Relaxed point defects in LaBiOSe2 (P4/nmm)

Each is one defect in a periodic cell, named by the atoms that it adds and removes. Nearby atoms may have rearranged, and its site needn't be the most stable one. Unless it was free, the lattice is the bulk crystal's, which may come from another functional.

Se in place of one La atom (Bi16La15O16Se33, charge -1), loosely relaxed in r2SCAN+rVV10:
80
Lattice="8.2461 8.2461 0 -8.2461 8.2461 0 0 0 14.6289" pbc="T T T"
O -1.021 5.134 0.005
O 3.074 5.132 0.007
O -3.102 7.217 0.015
O 1.029 7.201 0.045
O 5.162 7.222 0.017
O -1.04 9.274 0.041
O 3.098 9.273 0.044
O -3.099 11.334 0.001
O 1.029 11.338 0.038
O 5.16 11.328 0.003
O -1.038 13.393 0.012
O 3.094 13.393 0.014
Se 1.008 1.097 0.257
La -3.096 5.15 1.245
La -3.094 13.395 1.242
La 1.027 5.117 1.258
La -3.14 9.277 1.251
La 1.025 9.274 1.257
La 5.189 9.278 1.258
La 1.029 13.438 1.252
Se -1.049 3.108 2.745
Se 3.112 3.123 2.743
Se -5.141 7.195 2.737
Se 7.187 7.191 2.74
Se -1.034 7.212 2.766
Se 3.085 7.211 2.764
Se -1.038 11.332 2.764
Se 3.088 11.329 2.764
Bi -1.033 3.082 5.334
Bi 3.069 3.083 5.336
Bi -5.179 7.216 5.329
Bi 7.215 7.218 5.334
Bi -1.059 7.2 5.4
Bi 3.088 7.205 5.399
Bi -1.059 11.342 5.402
Bi 3.089 11.337 5.398
Se 1.053 5.165 5.832
Se -7.182 9.276 5.8
Se -3.069 9.272 5.83
Se 1.058 9.271 5.845
Se 5.179 9.274 5.827
Se 1.056 13.38 5.817
Se -3.064 5.148 5.91
Se -3.063 13.397 5.91
Se -1.041 3.095 8.836
Se 3.093 3.098 8.835
Se -5.156 7.206 8.826
Se -1.037 7.213 8.834
Se 3.084 7.215 8.838
Se 7.208 7.209 8.827
Se -1.041 11.331 8.828
Se 3.086 11.329 8.831
Bi 1.029 1.028 9.22
Bi -3.095 5.152 9.24
Bi -3.103 9.271 9.247
Bi 5.171 9.27 9.249
Bi -3.086 13.397 9.241
Bi 1.034 13.405 9.242
Bi 1.036 5.135 9.252
Bi 1.031 9.273 9.267
Se -3.105 5.161 11.89
Se 1.031 5.167 11.892
Se 5.159 5.158 11.891
Se -7.21 9.276 11.86
Se -3.072 9.27 11.882
Se 1.031 9.265 11.909
Se 5.137 9.271 11.885
Se 1.029 13.374 11.874
La -1.086 3.126 13.366
La -5.151 7.192 13.412
La -5.102 11.361 13.371
La -1.038 15.427 13.407
La -1.031 7.222 13.459
La 3.089 7.219 13.463
La -1.023 11.328 13.452
La 3.08 11.329 13.455
O -1.035 1.054 14.611
O 1.015 3.061 14.612
O -5.127 9.302 14.593
O 1.021 15.382 14.576

Se in place of one Bi atom (Bi15La16O16Se33, charge +1), relaxed in r2SCAN+rVV10:
80
Lattice="8.2461 8.2461 0 -8.2461 8.2461 0 0 0 14.6289" pbc="T T T"
O -3.084 3.095 0.001
O -5.142 5.152 0.004
O -1.026 5.153 0.003
O 3.104 5.158 0.004
O -3.082 7.209 0.004
O 1.039 7.215 -0.001
O 5.163 7.216 0.002
O 3.105 9.279 -0.001
O -3.082 11.346 0.005
O 1.038 11.343 -0.001
O -1.027 13.404 0.003
La -3.083 5.149 1.234
La 1.036 5.153 1.208
La 5.163 5.162 1.234
La -7.211 9.279 1.188
La -3.083 9.276 1.205
La 1.041 9.279 1.219
La 5.167 9.279 1.209
La 1.035 13.407 1.206
Se -1.023 3.084 2.735
Se 3.077 3.082 2.728
Se -5.17 7.23 2.73
Se -1.033 7.219 2.73
Se 3.085 7.217 2.737
Se 7.221 7.226 2.735
Se -1.035 11.337 2.732
Se 3.085 11.341 2.737
Bi 3.015 3.076 5.35
Bi -1.081 3.086 5.372
Bi -5.23 7.231 5.352
Bi -1.085 7.213 5.357
Bi 3.038 7.213 5.365
Bi 7.165 7.222 5.368
Bi -1.083 11.339 5.359
Bi 3.038 11.34 5.367
Se 1.043 5.142 5.822
Se -3.09 5.157 5.792
Se -3.081 9.276 5.823
Se 1.038 9.274 5.808
Se 5.157 9.273 5.811
Se -3.089 13.389 5.794
Se 1.041 13.406 5.821
Se -7.217 9.271 5.897
Se -1.165 3.139 8.82
Se -1.102 7.169 8.796
Se 2.999 7.204 8.82
Se 7.086 7.161 8.816
Se 3 11.348 8.821
Se -1.105 11.371 8.808
Se 2.891 2.915 8.902
Se -5.358 7.387 8.897
Bi -3.014 5.105 9.246
Bi 1.125 9.278 9.247
Bi 5.238 9.278 9.247
Bi -3.01 13.443 9.249
Bi 1.045 5.154 9.263
Bi -2.911 9.273 9.258
Bi 1.046 13.391 9.263
Se -6.829 9.277 9.451
Se -7.125 9.279 11.739
Se -3.067 5.149 11.874
Se 1.042 5.148 11.885
Se -3.075 9.277 11.875
Se 1.044 9.277 11.875
Se 5.189 9.28 11.874
Se -3.063 13.408 11.874
Se 1.041 13.408 11.884
La -1.048 3.12 13.416
La -5.119 7.19 13.426
La -1.018 7.218 13.425
La 3.1 7.223 13.421
La -1.018 11.339 13.424
La 3.098 11.334 13.419
La -5.118 11.366 13.426
La -1.049 15.438 13.417
O -1.009 1.033 14.572
O 1.04 3.084 14.578
O -7.206 7.228 14.578
O -5.149 9.278 14.588
O -1.022 9.279 14.627

La in place of one O atom (Bi16La17O15Se32, charge +5), loosely relaxed in r2SCAN+rVV10:
80
Lattice="8.2461 8.2461 0 -8.2461 8.2461 0 0 0 14.6289" pbc="T T T"
La 0.899 1.03 0.577
La -3.158 5.156 1.112
La 0.987 5.171 1.091
La 5.088 5.152 1.112
La 5.103 9.277 1.131
La 0.986 13.383 1.09
La 1.02 9.277 1.169
La -2.974 9.277 1.28
Se -1.062 7.185 2.675
Se 3.074 7.174 2.661
Se -1.063 11.369 2.675
Se 3.07 11.381 2.661
Se 2.929 2.939 2.791
Se -1.024 3.076 2.756
Se 7.222 7.235 2.758
Se -5.318 7.37 2.794
La 0.817 1.033 3.697
Bi 3.101 7.235 5.281
Bi -0.948 7.258 5.303
Bi -0.949 11.295 5.303
Bi 3.1 11.319 5.281
Bi -5.035 7.155 5.539
Bi -5.033 11.4 5.538
Bi -1.088 3.213 5.638
Bi -1.087 15.342 5.638
Se 1.242 5.134 5.789
Se -2.9 5.181 5.773
Se -2.867 9.277 5.796
Se 1.22 9.276 5.76
Se 5.368 9.277 5.77
Se -2.9 13.373 5.775
Se 1.241 13.421 5.791
Se -6.788 9.277 6.38
Se -0.887 7.228 8.69
Se 3.247 7.204 8.695
Se -0.886 11.324 8.688
Se 3.247 11.348 8.697
Se -0.85 3.072 8.788
Se -4.989 7.211 8.825
Se -4.99 11.341 8.824
Se -0.852 15.477 8.791
Bi -3.088 5.137 9.142
Bi 1.03 5.228 9.146
Bi 5.158 5.168 9.142
Bi 1.03 13.324 9.147
Bi -3.066 9.277 9.248
Bi 1.014 9.275 9.197
Bi 5.112 9.276 9.16
Bi -7.171 9.274 9.412
Se -3.094 5.112 11.779
Se 0.945 5.236 11.783
Se 5.151 5.196 11.779
Se 0.942 9.277 11.824
Se 5.148 9.277 11.792
Se 0.947 13.317 11.784
Se -3.199 9.277 11.89
Se -7.128 9.279 12.046
La 3.097 3.368 13.084
La -5.148 6.939 13.083
La -1.15 3.181 13.235
La 7.096 7.127 13.234
La -1.087 7.255 13.347
La 3.039 7.271 13.31
La -1.088 11.299 13.346
La 3.039 11.283 13.31
O 1.08 3.128 14.403
O -7.166 7.18 14.402
O 7.122 9.277 14.447
O -1.11 5.181 14.54
O 3.062 5.187 14.504
O 5.127 7.202 14.543
O 5.127 11.352 14.544
O -1.111 13.373 14.539
O 3.062 13.367 14.504
O 0.977 7.227 14.553
O -3.307 7.338 14.572
O -1.083 9.277 14.625
O 3.062 9.277 14.568
O -3.307 11.216 14.572
O 0.977 11.327 14.552

La in place of one Se atom (Bi16La17O16Se31, charge +1), loosely relaxed in r2SCAN+rVV10:
80
Lattice="8.2461 8.2461 0 -8.2461 8.2461 0 0 0 14.6289" pbc="T T T"
O -3.079 3.101 0.006
O -1.041 5.147 0.007
O 3.105 5.147 0.008
O -5.141 5.16 0.008
O -3.102 7.207 0.007
O 1.032 7.211 0.019
O 5.167 7.206 0.007
O -1.041 9.277 0.016
O 3.105 9.277 0.016
O -3.102 11.347 0.007
O 1.032 11.342 0.019
O -1.041 13.406 0.007
La -7.212 9.277 0.843
La 1.032 5.13 1.201
La -3.09 5.154 1.227
La -3.114 9.277 1.206
La 1.033 9.277 1.24
La 5.179 9.277 1.207
La -3.09 13.399 1.228
La 1.032 13.423 1.201
Se -1.05 7.216 2.739
Se 3.117 7.213 2.739
Se -1.049 11.339 2.739
Se 3.121 11.341 2.74
Se -0.913 3.014 2.887
Se 2.979 3.012 2.889
Se -5.27 7.294 2.886
Se -0.918 15.54 2.892
La 1.026 1.029 4.036
Bi -1.102 7.293 5.374
Bi 3.167 7.292 5.372
Bi -1.103 11.259 5.372
Bi 3.167 11.261 5.374
Bi -0.901 3.206 5.706
Bi 2.96 3.203 5.699
Bi -5.287 7.103 5.698
Bi -0.9 15.347 5.709
Se -3.092 5.154 5.782
Se 5.154 5.154 5.784
Se -3.126 9.274 5.823
Se 1.032 9.276 5.803
Se 5.19 9.278 5.822
Se 1.033 5.252 5.917
Se 1.032 13.301 5.919
Se -1.05 7.216 8.789
Se 3.081 7.22 8.786
Se -1.05 11.335 8.789
Se 3.081 11.333 8.789
Se -1.038 3.099 8.864
Se 3.068 3.099 8.863
Se -5.177 7.208 8.865
Se 7.208 7.209 8.868
Bi -3.084 5.155 9.208
Bi -7.206 9.277 9.223
Bi -3.033 9.276 9.226
Bi 1.04 9.276 9.243
Bi 5.108 9.277 9.225
Bi -3.084 13.399 9.208
Bi 1.039 5.201 9.262
Bi 1.038 13.353 9.263
Se 1.031 1.031 11.823
Se -3.091 5.155 11.847
Se 5.154 5.153 11.847
Se 1.035 5.186 11.886
Se -3.066 9.277 11.858
Se 1.032 9.277 11.876
Se 5.129 9.276 11.857
Se 1.031 13.368 11.887
La -1.079 3.141 13.34
La -5.103 7.166 13.339
La 7.167 7.167 13.341
La -5.103 11.387 13.339
La -1.026 7.224 13.435
La 3.09 7.223 13.436
La -1.026 11.33 13.436
La 3.09 11.33 13.435
O 1.033 3.122 14.496
O -5.123 9.277 14.502
O 7.187 9.277 14.503
O 1.033 15.431 14.496

La in place of one Se atom (Bi16La17O16Se31, charge +3), relaxed in r2SCAN+rVV10:
80
Lattice="8.2461 8.2461 0 -8.2461 8.2461 0 0 0 14.6289" pbc="T T T"
O -1.033 1.062 0.032
O 3.089 5.185 0.042
O -7.194 7.231 0.03
O 3.112 9.312 0
O -3.075 11.354 0.045
O 1.048 11.377 0.013
O 5.127 11.36 0.044
O -5.149 5.148 0.07
O -1.037 5.199 0.091
O -3.064 7.226 0.104
O 1.05 7.242 0.062
O 5.097 7.228 0.085
O -1.017 9.314 0.068
O -1.033 13.357 0.1
La 1.037 1.055 1.25
La 5.127 5.144 1.315
La -3.086 5.177 1.331
La 1.036 5.186 1.271
La -3.076 9.304 1.275
La 1.037 9.301 1.265
La 5.124 9.304 1.281
La 1.039 13.391 1.298
Se 3.096 3.112 2.643
Se -1.063 3.143 2.681
Se -5.121 7.216 2.73
Se 7.167 7.187 2.655
Se 3.082 7.235 2.806
Se -1.02 7.254 2.816
Se -1.032 11.346 2.83
Se 3.087 11.348 2.807
Se 0.887 0.977 4.998
Bi -1.056 3.172 5.284
Bi 3.184 3.257 5.258
Bi -5.09 7.195 5.343
Bi 7.203 7.202 5.265
Bi 3.053 7.232 5.427
Bi -1.009 7.257 5.441
Bi 3.087 11.34 5.43
Bi -1.033 11.318 5.453
Se 0.944 5.199 5.85
Se 5.129 9.277 5.787
Se 0.972 13.381 5.82
Se -3.164 5.147 5.871
Se 5.07 5.18 5.883
Se -3.253 9.33 5.9
Se 0.958 9.295 5.935
Bi 1.575 1.717 7.675
Se -1.168 15.211 8.538
Se -0.813 2.781 8.666
Se -5.217 7.139 8.773
Se -1.083 7.147 8.874
Bi 5.245 9.165 8.938
Se 3.041 7.131 8.951
Se 3.091 11.217 8.965
Se -1.118 11.256 8.964
Bi 1.139 13.289 8.99
Bi -3.131 5.205 9.294
Bi 1.056 9.216 9.315
Bi 1.103 5.053 9.385
Bi -3.048 9.229 9.375
Bi -3.115 13.295 9.366
Se -5.495 10.932 10.146
La -7.725 8.595 10.378
Se 5.988 9.199 11.584
Se 0.963 14.06 11.642
Se -3.121 5.151 11.918
Se 1.089 9.337 11.943
Se 0.932 5.185 11.985
Se 5.208 5.218 11.965
Se -3.065 9.199 11.994
La 3.14 3.155 13.486
La -1.021 7.244 13.487
La 3.075 7.225 13.473
La -1.034 11.343 13.474
La 3.094 11.374 13.48
La -1.074 3.18 13.552
La -5.074 7.182 13.564
La 7.152 7.161 13.655
O 1.035 3.093 14.604
O -5.166 9.297 14.604

La in place of one Se atom (Bi16La17O16Se31, charge +5), loosely relaxed in r2SCAN+rVV10:
80
Lattice="8.2461 8.2461 0 -8.2461 8.2461 0 0 0 14.6289" pbc="T T T"
O 1.035 3.054 0.01
O -5.144 9.256 0.031
O -1.039 9.253 0.011
O 7.234 9.253 0.003
O 1.029 11.323 0
O 1.031 15.425 0.043
O -1.022 5.13 0.09
O 3.11 5.156 0.112
O -3.012 7.17 0.117
O 1.031 7.184 0.053
O 5.128 7.178 0.098
O 3.101 9.254 0.053
O -3.052 11.309 0.079
O 5.156 11.305 0.084
O -1.025 13.337 0.059
O 3.114 13.296 0.112
La -7.213 9.251 1.236
La 1.04 5.15 1.297
La -3.041 9.249 1.302
La 1.035 9.248 1.258
La 5.135 9.244 1.292
La 1.029 13.325 1.294
La -3.085 13.376 1.342
La -3.059 5.097 1.357
Se -1.043 3.076 2.727
Se -5.136 7.178 2.663
Se -5.122 11.321 2.724
Se -1.047 15.407 2.708
Se -1.013 7.189 2.843
Se 3.086 7.195 2.833
Se -1.012 11.297 2.819
Se 3.091 11.3 2.836
Se -7.197 9.123 5.045
Bi -5.067 7.113 5.249
Bi -1.185 3.191 5.306
Bi 7.087 7.109 5.301
Bi -5.066 11.408 5.312
Bi 3.062 7.203 5.445
Bi -0.987 11.275 5.432
Bi 3.08 11.254 5.449
Bi -0.952 7.188 5.456
Se -3.086 9.257 5.809
Se 1.031 13.412 5.783
Se 1.023 5.068 5.907
Se 5.157 9.255 5.881
Se -3.111 13.355 5.933
Se -3.075 5.121 5.952
Se 1.032 9.262 5.969
Bi 0.726 1.379 7.612
Se -5.347 7.544 8.433
Se 7.446 7.63 8.732
Se 2.989 3.116 8.888
Se 3.101 7.27 8.907
Bi -3.06 9.331 8.929
Bi 1.004 13.489 8.871
Se -1.09 7.281 8.95
Se -1.019 11.435 9.015
Se 3.039 11.444 8.976
Se -1.008 3.132 9.218
Bi 5.023 5.102 9.343
Bi 1.006 5.226 9.306
Bi 1.012 9.328 9.333
Bi 5.063 9.315 9.283
Bi -3.057 5.147 9.356
La -6.578 8.819 10.692
Se 1.123 14.314 11.542
Se -3.807 9.158 11.62
Se 1.071 4.966 11.923
Se 5.309 9.211 11.901
Se -3.08 13.353 11.942
Se -3.099 5.136 11.966
Se 1.007 9.28 11.954
La -1.079 3.121 13.53
La -1.001 7.161 13.486
La 3.099 7.186 13.481
La -1.031 11.302 13.487
La 3.126 11.278 13.486
La -5.087 11.389 13.593
La -1.093 15.384 13.579
La -5.059 7.094 13.686

La in place of one Se atom (Bi16La17O16Se31, charge +2, atomic moments summing to 0.7 μB), relaxed in r2SCAN+rVV10:
80
Lattice="8.2461 8.2461 0 -8.2461 8.2461 0 0 0 14.6289" pbc="T T T"
O -3.08 3.104 0.009
O -1.038 5.145 0.01
O 3.107 5.145 0.011
O -5.139 5.162 0.01
O -3.097 7.204 0.008
O 1.035 7.207 0.016
O 5.166 7.204 0.009
O -1.036 9.277 0.016
O 3.105 9.276 0.016
O -3.097 11.35 0.009
O 1.035 11.347 0.016
O -1.039 13.409 0.01
La -7.21 9.277 0.824
La 1.035 5.133 1.197
La -3.089 5.154 1.219
La -3.109 9.277 1.196
La 1.035 9.277 1.23
La 5.177 9.277 1.197
La -3.089 13.4 1.219
La 1.035 13.42 1.196
Se -1.036 7.209 2.741
Se 3.104 7.208 2.743
Se -1.036 11.346 2.742
Se 3.104 11.345 2.743
Se -0.937 3 2.902
Se 2.993 2.992 2.905
Se -5.253 7.315 2.903
Se -0.935 15.553 2.905
La 1.015 1.03 4.017
Bi -1.02 7.236 5.363
Bi 3.077 7.232 5.364
Bi -1.018 11.32 5.364
Bi 3.079 11.318 5.364
Bi -1.07 3.132 5.723
Bi 3.12 3.124 5.71
Bi -5.124 7.184 5.709
Bi -1.068 15.418 5.724
Se -3.094 5.156 5.777
Se 5.152 5.151 5.779
Se 1.031 9.276 5.813
Se 1.028 5.146 5.872
Se -3.042 9.281 5.858
Se 5.106 9.272 5.856
Se 1.033 13.406 5.874
Se -1.048 7.208 8.779
Se 3.063 7.211 8.779
Se 7.186 7.218 8.848
Se -1.048 11.345 8.78
Se 3.065 11.34 8.779
Se -1.06 3.089 8.85
Se 3.076 3.089 8.851
Se -5.17 7.218 8.85
Bi -3.08 5.156 9.231
Bi -7.201 9.277 9.232
Bi -3.015 9.277 9.25
Bi 5.092 9.276 9.25
Bi -3.08 13.397 9.232
Bi 1.041 5.203 9.254
Bi 1.043 9.276 9.268
Bi 1.041 13.349 9.254
Se -7.214 9.277 11.822
Se -3.088 5.155 11.856
Se 1.035 5.179 11.874
Se -3.056 9.28 11.871
Se 1.038 9.276 11.891
Se 5.126 9.274 11.87
Se -3.088 13.4 11.856
Se 1.033 13.375 11.874
La -1.078 3.142 13.338
La -5.1 7.165 13.336
La -5.1 11.389 13.336
La -1.078 15.412 13.338
La -1.02 7.222 13.432
La 3.089 7.221 13.432
La -1.02 11.332 13.432
La 3.089 11.332 13.432
O 1.035 3.125 14.496
O -5.118 9.277 14.495
O 7.186 9.277 14.497
O 1.035 15.429 14.496

La in place of one Se atom (Bi16La17O16Se31, charge +4, atomic moments summing to 0.7 μB), loosely relaxed in r2SCAN+rVV10:
80
Lattice="8.2461 8.2461 0 -8.2461 8.2461 0 0 0 14.6289" pbc="T T T"
O 1.01 3.07 -0.001
O -5.167 9.279 0.042
O -1.064 9.28 0.026
O 1 11.342 0.008
O -1.048 13.362 0.042
O 1.002 15.448 0.042
O -1.046 5.157 0.061
O 3.09 5.178 0.107
O -3.049 7.201 0.105
O 1.002 7.221 0.074
O 5.113 7.202 0.091
O 3.072 9.284 0.069
O -3.078 11.328 0.075
O 5.128 11.325 0.054
O 3.077 13.328 0.093
La 1.014 1.019 1.257
La -3.089 5.122 1.318
La 1.016 5.17 1.278
La 5.141 5.154 1.329
La -3.078 9.268 1.302
La 1.011 9.274 1.274
La 5.123 9.266 1.276
La 1.005 13.358 1.285
Se -1.05 3.09 2.641
Se 3.107 3.117 2.702
Se -5.127 7.159 2.664
Se 7.165 7.176 2.693
Se -1.029 7.194 2.839
Se 3.064 7.21 2.835
Se -1.036 11.317 2.817
Se 3.079 11.316 2.826
Se -7.135 9.153 4.937
Bi -1.242 3.207 5.217
Bi 7.119 7.144 5.292
Bi -5.142 7.181 5.267
Bi -5.113 11.371 5.299
Bi -1.028 11.296 5.433
Bi 3.052 11.268 5.442
Bi -0.985 7.186 5.454
Bi 3.052 7.195 5.451
Se -3.04 9.24 5.828
Se 5.166 9.229 5.847
Se 1.065 13.397 5.782
Se 1.015 5.003 5.933
Se -3.063 5.131 5.906
Se -3.068 13.35 5.902
Se 1.059 9.248 5.952
Bi 0.392 1.69 7.577
Se -4.923 7.116 8.549
Se -0.65 15.824 8.639
Se -5.133 11.236 8.764
Se 3.185 7.213 8.887
Bi 1.034 13.473 8.877
Se -0.935 7.183 8.979
Bi -3.036 9.281 8.964
Se -0.93 11.379 8.981
Se 3.172 11.358 8.95
Bi 5.03 5.06 9.309
Bi 1.023 9.277 9.333
Bi 5.068 9.257 9.33
Bi -3.039 5.087 9.383
Bi 0.976 5.122 9.439
Se -0.683 2.853 10.024
La -6.541 8.797 10.371
Se 1.088 14.338 11.522
Se -3.812 9.206 11.626
Se 5.167 9.197 11.948
Se -3.1 13.356 11.914
Se -3.165 5.195 11.975
Se 1.114 5.163 12.041
Se 0.972 9.315 11.953
La -1.094 3.138 13.496
La -1.031 7.201 13.489
La 3.075 7.222 13.488
La -1.06 11.324 13.49
La 3.091 11.303 13.483
La 3.13 3.158 13.588
La 7.135 7.168 13.557
La -5.104 7.137 13.657
O 7.214 9.275 14.615

Bi in place of one O atom (Bi17La16O15Se32, charge +3), relaxed in r2SCAN+rVV10:
80
Lattice="8.2461 8.2461 0 -8.2461 8.2461 0 0 0 14.6289" pbc="T T T"
Bi -6.519 9.277 0.402
La -3.098 5.175 1.11
La 1.066 5.156 1.107
La 5.194 9.277 1.149
La -3.098 13.38 1.11
La 1.066 13.398 1.106
La -2.958 9.277 1.179
La 1.077 9.277 1.17
Se -1.046 7.215 2.678
Se 3.088 7.178 2.687
Se -1.046 11.34 2.678
Se 3.087 11.378 2.689
Se 2.972 2.989 2.753
Se -5.276 7.32 2.753
Se -1.203 3.294 2.889
Se -1.206 15.258 2.894
La 0.544 1.029 3.195
Bi 2.999 7.226 5.307
Bi -1.086 7.252 5.307
Bi -1.088 11.303 5.307
Bi 2.999 11.33 5.309
Bi 3.037 3.118 5.452
Bi -5.209 7.187 5.452
Bi -1.223 3.222 5.649
Bi 7.021 7.085 5.654
Se 1.065 5.151 5.778
Se -3.062 9.275 5.778
Se 1.062 9.279 5.759
Se 5.192 9.277 5.794
Se 1.063 13.401 5.78
Se -3.096 5.22 5.857
Se -3.102 13.334 5.861
Se -7.153 9.274 6.051
Se -1.066 7.214 8.741
Se 3.071 7.227 8.735
Se -1.067 11.338 8.741
Se 3.07 11.325 8.739
Se -1.061 3.087 8.822
Se 3.056 3.092 8.824
Se -5.19 7.215 8.825
Se 7.186 7.219 8.828
Bi -3.008 5.15 9.193
Bi 1.105 5.208 9.17
Bi -2.995 9.277 9.201
Bi 1.103 9.276 9.203
Bi 5.196 9.276 9.219
Bi 1.106 13.344 9.171
Bi -3.009 13.402 9.196
Bi -7.106 9.277 9.29
Se -2.985 5.08 11.826
Se 1.038 5.217 11.798
Se -3.083 9.278 11.845
Se 1.049 9.276 11.83
Se 5.216 9.277 11.846
Se 1.039 13.334 11.799
Se -2.986 13.476 11.83
Se -7.115 9.278 11.9
La 3.182 3.31 13.078
La -5.063 6.999 13.077
La -0.995 7.22 13.348
La 3.125 7.26 13.338
La -0.996 11.334 13.348
La 3.125 11.294 13.338
La -1.004 3.058 13.375
La 7.243 7.25 13.374
O 1.188 3.139 14.397
O -7.057 7.17 14.396
O -5.114 5.131 14.504
O 3.132 5.177 14.505
O -3.164 7.292 14.534
O -3.165 11.262 14.535
O -0.984 1.031 14.589
O -3.061 3.092 14.593
O -1.009 5.157 14.584
O 1.052 7.217 14.569
O 5.186 7.216 14.593
O -1.007 9.277 14.592
O 3.124 9.277 14.588
O 1.052 11.337 14.569
O -1.009 13.397 14.583

Bi in place of one O atom (Bi17La16O15Se32, charge +5), loosely relaxed in r2SCAN+rVV10:
80
Lattice="8.2461 8.2461 0 -8.2461 8.2461 0 0 0 14.6289" pbc="T T T"
O -0.987 1.029 0.085
O -3.041 3.112 0.088
O -5.08 5.119 0.102
O -0.871 5.105 0.107
O 3.165 5.186 0.102
O -2.996 7.221 0.082
O 1.108 7.221 0.131
O 5.204 7.192 0.088
O -0.922 9.276 0.119
O 3.157 9.276 0.109
O -2.999 11.327 0.082
O 1.109 11.33 0.13
O -0.871 13.445 0.106
La 5.195 9.275 1.335
La 0.937 1.031 1.412
La -2.972 5.118 1.384
La 1.13 5.288 1.391
La -2.793 9.275 1.395
La 1.14 9.276 1.384
La 1.132 13.262 1.39
La -2.972 13.432 1.384
Se -5.104 7.29 2.625
Se -5.108 11.261 2.624
Se -0.913 3.119 2.705
Se -0.908 15.431 2.701
Se 3.189 7.203 2.833
Se 3.188 11.348 2.833
Se -0.945 7.208 2.852
Se -0.945 11.344 2.85
Bi -5.109 7.222 5.296
Bi -5.111 11.334 5.294
Bi -1.046 3.157 5.386
Bi -1.044 15.397 5.382
Bi -0.971 7.222 5.521
Bi 3.111 7.235 5.483
Bi -0.97 11.333 5.52
Bi 3.11 11.319 5.483
Se 0.874 1.032 5.626
Se 5.002 5.125 5.786
Se -3.245 5.183 5.795
Se 5.009 9.278 5.835
Se 0.889 5.131 5.875
Se -3.273 9.281 5.861
Se 0.907 9.278 5.917
Se 0.889 13.424 5.875
Bi 0.959 1.031 8.586
Se -1.308 3.121 8.565
Se 6.937 7.189 8.562
Se -1.224 7.22 8.848
Se 2.865 7.191 8.822
Se -1.224 11.339 8.847
Se 2.865 11.369 8.816
Se 2.84 3.024 8.996
Se -5.4 7.289 8.995
Bi -3.126 5.146 9.118
Bi 5.119 5.165 9.118
Bi 4.989 9.279 9.224
Bi 0.96 5.129 9.32
Bi -3.081 9.279 9.327
Bi 1.006 9.279 9.329
Bi 0.961 13.43 9.318
Se -0.326 1.027 11.182
Se -2.884 4.984 11.793
Se -2.89 13.573 11.793
Se 4.892 9.278 11.895
Se 1.087 5.109 11.966
Se -3 9.276 12.009
Se 1.021 9.277 11.969
Se 1.088 13.445 11.965
Bi -6.455 9.277 12.542
La 3.518 3.547 13.288
La -4.726 6.76 13.289
La -1.079 3.109 13.495
La -0.883 7.203 13.497
La 7.168 7.195 13.496
La 3.135 7.287 13.485
La -0.884 11.348 13.497
La 3.137 11.266 13.483
O 1.421 2.508 14.136
O -6.821 7.8 14.137

Bi in place of one O atom (Bi17La16O15Se32, charge +4, atomic moments summing to 0.7 μB), relaxed in r2SCAN+rVV10:
80
Lattice="8.2461 8.2461 0 -8.2461 8.2461 0 0 0 14.6289" pbc="T T T"
O -1.039 9.277 0.009
Bi -6.976 9.277 0.25
La 5.144 5.144 1.128
La -3.103 5.163 1.129
La 1.042 5.182 1.116
La 5.213 9.277 1.144
La 1.042 13.371 1.117
La 1.071 9.276 1.195
La -2.977 9.277 1.257
Se -1.045 7.201 2.694
Se 3.115 7.194 2.681
Se -1.046 11.354 2.692
Se 3.115 11.356 2.683
Se 3.023 3.037 2.789
Se -1.092 3.17 2.841
Se -5.222 7.268 2.796
Se -1.1 15.387 2.84
La 0.844 1.03 3.332
Bi 3.01 7.232 5.304
Bi -1.062 7.255 5.328
Bi -1.063 11.299 5.327
Bi 3.011 11.323 5.306
Bi 3.093 3.164 5.518
Bi -5.154 7.145 5.524
Bi -1.192 3.189 5.596
Bi 7.053 7.121 5.595
Se -3.061 5.197 5.831
Se 1.083 5.151 5.782
Se -3.039 9.277 5.79
Se 1.078 9.278 5.764
Se 5.203 9.278 5.819
Se -3.063 13.36 5.827
Se 1.082 13.402 5.781
Se -7.122 9.279 6.15
Se -1.064 7.215 8.74
Se 3.073 7.228 8.728
Se -1.064 11.336 8.74
Se 3.073 11.325 8.734
Se -1.049 3.083 8.833
Se 3.067 3.096 8.838
Se -5.18 7.212 8.839
Se 7.198 7.225 8.832
Bi -3.003 5.146 9.158
Bi 1.103 5.223 9.159
Bi -3.002 9.276 9.226
Bi 1.111 9.276 9.21
Bi 5.203 9.276 9.212
Bi 1.103 13.329 9.158
Bi -3.003 13.408 9.156
Bi -7.094 9.278 9.273
Se -3.033 5.119 11.803
Se 1.024 5.26 11.792
Se 1.033 9.276 11.841
Se 5.213 9.277 11.847
Se 1.025 13.294 11.791
Se -3.033 13.437 11.801
Se -7.093 9.277 11.914
Se -3.125 9.274 11.873
La 3.155 3.347 13.098
La -5.092 6.96 13.1
La -1.05 3.182 13.26
La 3.111 7.275 13.342
La 3.111 11.278 13.342
La -1.049 15.372 13.26
La -1.028 7.257 13.362
La -1.028 11.297 13.362
O 1.1 3.218 14.373
O 1.1 15.336 14.375
O -0.852 1.031 14.481
O 3.128 5.195 14.518
O 3.128 13.357 14.519
O -3.024 3.074 14.573
O -1.054 5.197 14.565
O 1.037 7.233 14.575
O 5.222 7.232 14.573
O -3.244 7.327 14.569
O 3.139 9.276 14.608
O -3.241 11.228 14.567
O 1.037 11.319 14.575
O -1.052 13.357 14.564
